Relaxed crystal structures

LaTi6O12 (C2/m), relaxed in HSE06:
{"group": "C2/m", "cell": {"a": 13.509, "b": 9.028, "c": 9.34, "beta": 129.57}, "sites": [["La", "4g", 0, 0.2433, 0], ["Ti", "4i", 0.1591, 0, 0.8192], ["Ti", "4i", 0.3618, 0, 0.5379], ["Ti", "8j", 0.1397, 0.1681, 0.4663], ["Ti", "8j", 0.1612, 0.3367, 0.8205], ["O", "4i", 0.1306, 0, 0.5886], ["O", "4i", 0.1726, 0, 0.3616], ["O", "4i", 0.2076, 0, 0.0699], ["O", "4i", 0.4596, 0, 0.251], ["O", "8j", 0.0342, 0.1711, 0.7562], ["O", "8j", 0.1663, 0.3211, 0.3433], ["O", "8j", 0.131, 0.3226, 0.5926], ["O", "8j", 0.2028, 0.3281, 0.0664]]}

La2CuTiO6 (P21/c), relaxed in HSE06:
{"group": "P2_1/c", "cell": {"a": 8.246, "b": 5.445, "c": 5.474, "beta": 89.82}, "sites": [["La", "4e", 0.2317, 0.9877, 0.0355], ["Cu", "2c", 0, 0, 0.5], ["Ti", "2d", 0.5, 0, 0.5], ["O", "4e", 0.2778, 0.0897, 0.4833], ["O", "4e", 0.0367, 0.712, 0.2886], ["O", "4e", 0.4464, 0.723, 0.2775]]}

La2AgTiO6 (P21/c), relaxed in HSE06:
{"group": "P2_1/c", "cell": {"a": 8.955, "b": 5.425, "c": 5.622, "beta": 90.78}, "sites": [["La", "4e", 0.257, 0.9742, 0.0412], ["Ag", "2c", 0, 0, 0.5], ["Ti", "2d", 0.5, 0, 0.5], ["O", "4e", 0.299, 0.1021, 0.4708], ["O", "4e", 0.0884, 0.7209, 0.2778], ["O", "4e", 0.4468, 0.72, 0.2792]]}

La4CuTi2O11 (P4/mmm), relaxed in HSE06:
{"group": "P4/mmm", "cell": {"a": 3.742, "c": 17.395}, "sites": [["Cu", "1a", 0, 0, 0], ["O", "2f", 0, 0.5, 0], ["La", "2h", 0.5, 0.5, 0.1053], ["O", "2g", 0, 0, 0.1383], ["O", "2h", 0.5, 0.5, 0.2422], ["La", "2g", 0, 0, 0.273], ["O", "4i", 0, 0.5, 0.3694], ["Ti", "2h", 0.5, 0.5, 0.3973], ["O", "1d", 0.5, 0.5, 0.5]]}

La4CuTi2O11 (P4/mmm), relaxed in HSE06:
{"group": "P4/mmm", "cell": {"a": 3.892, "c": 17.147}, "sites": [["Cu", "1a", 0, 0, 0], ["O", "2f", 0, 0.5, 0], ["La", "2h", 0.5, 0.5, 0.1099], ["O", "4i", 0, 0.5, 0.1861], ["La", "2g", 0, 0, 0.2625], ["O", "4i", 0, 0.5, 0.3674], ["Ti", "2h", 0.5, 0.5, 0.3966], ["O", "1d", 0.5, 0.5, 0.5]]}

La2CuTiO6 (P2/c), relaxed in HSE06:
{"group": "P2/c", "cell": {"a": 8.498, "b": 5.632, "c": 5.519, "beta": 94.14}, "sites": [["La", "4g", 0.2181, 0.7601, 0.2788], ["Cu", "2e", 0, 0.2533, 0.25], ["Ti", "2f", 0.5, 0.324, 0.25], ["O", "2a", 0, 0, 0], ["O", "2c", 0, 0.5, 0], ["O", "4g", 0.3644, 0.4417, 0.5012], ["O", "4g", 0.3462, 0.11, 0.1463]]}

La2CuTiO6 (C2/c), relaxed in HSE06:
{"group": "C2/c", "cell": {"a": 34.282, "b": 5.553, "c": 5.461, "beta": 102.48}, "sites": [["La", "8f", 0.0723, 0.7541, 0.2839], ["La", "8f", 0.1838, 0.2466, 0.9189], ["Cu", "8f", 0.13, 0.2546, 0.3521], ["Ti", "4e", 0, 0.3218, 0.25], ["Ti", "4d", 0.25, 0.25, 0.5], ["O", "8f", 0.034, 0.4399, 0.0234], ["O", "8f", 0.0397, 0.1084, 0.3878], ["O", "8f", 0.1343, 1.0209, 0.0878], ["O", "8f", 0.1247, 0.4735, 0.6183], ["O", "8f", 0.1955, 0.3357, 0.4184], ["O", "8f", 0.2371, 0.9759, 0.2569]]}

La2CuTi4O12 (Cmmm), relaxed in HSE06:
{"group": "Cmmm", "cell": {"a": 3.831, "b": 30.679, "c": 3.762}, "sites": [["Cu", "2a", 0, 0, 0], ["O", "2b", 0.5, 0, 0], ["O", "2d", 0, 0, 0.5], ["La", "4j", 0, 0.4396, 0.5], ["O", "4i", 0, 0.072, 0], ["Ti", "4i", 0, 0.1342, 0], ["O", "4i", 0, 0.3764, 0], ["O", "4j", 0, 0.1455, 0.5], ["Ti", "4j", 0, 0.2124, 0.5], ["O", "4i", 0, 0.1998, 0], ["O", "4j", 0, 0.2752, 0.5]]}

La2CuTiO6 (Pca21), relaxed in HSE06:
{"group": "Pca2_1", "cell": {"a": 5.639, "b": 17.045, "c": 5.381}, "sites": [["La", "4a", 0.4907, 0.2024, 0.75], ["La", "4a", 0.5186, 0.4155, 0.75], ["Cu", "4a", 0.5, 0.316, 0.2509], ["Ti", "4a", 0.5799, 0.0642, 0.3139], ["O", "4a", 0.3996, 0.9911, 0.1496], ["O", "4a", 0.3636, 0.1404, 0.3839], ["O", "4a", 0.6938, 0.1291, 0.0404], ["O", "4a", 0.2554, 0.3185, 0.9971], ["O", "4a", 0.7463, 0.3074, 0.5035], ["O", "4a", 0.5634, 0.4515, 0.255]]}

La2CuTiO6 (C2/c), relaxed in HSE06:
{"group": "C2/c", "cell": {"a": 17.41, "b": 5.457, "c": 5.41, "beta": 109.09}, "sites": [["La", "8f", 0.112, 0.2533, 0.8753], ["Cu", "4e", 0, 0.2522, 0.25], ["Ti", "4d", 0.25, 0.25, 0.5], ["O", "4a", 0, 0, 0], ["O", "4b", 0, 0.5, 0], ["O", "8f", 0.138, 0.3261, 0.3664], ["O", "8f", 0.2264, 0.956, 0.2689]]}
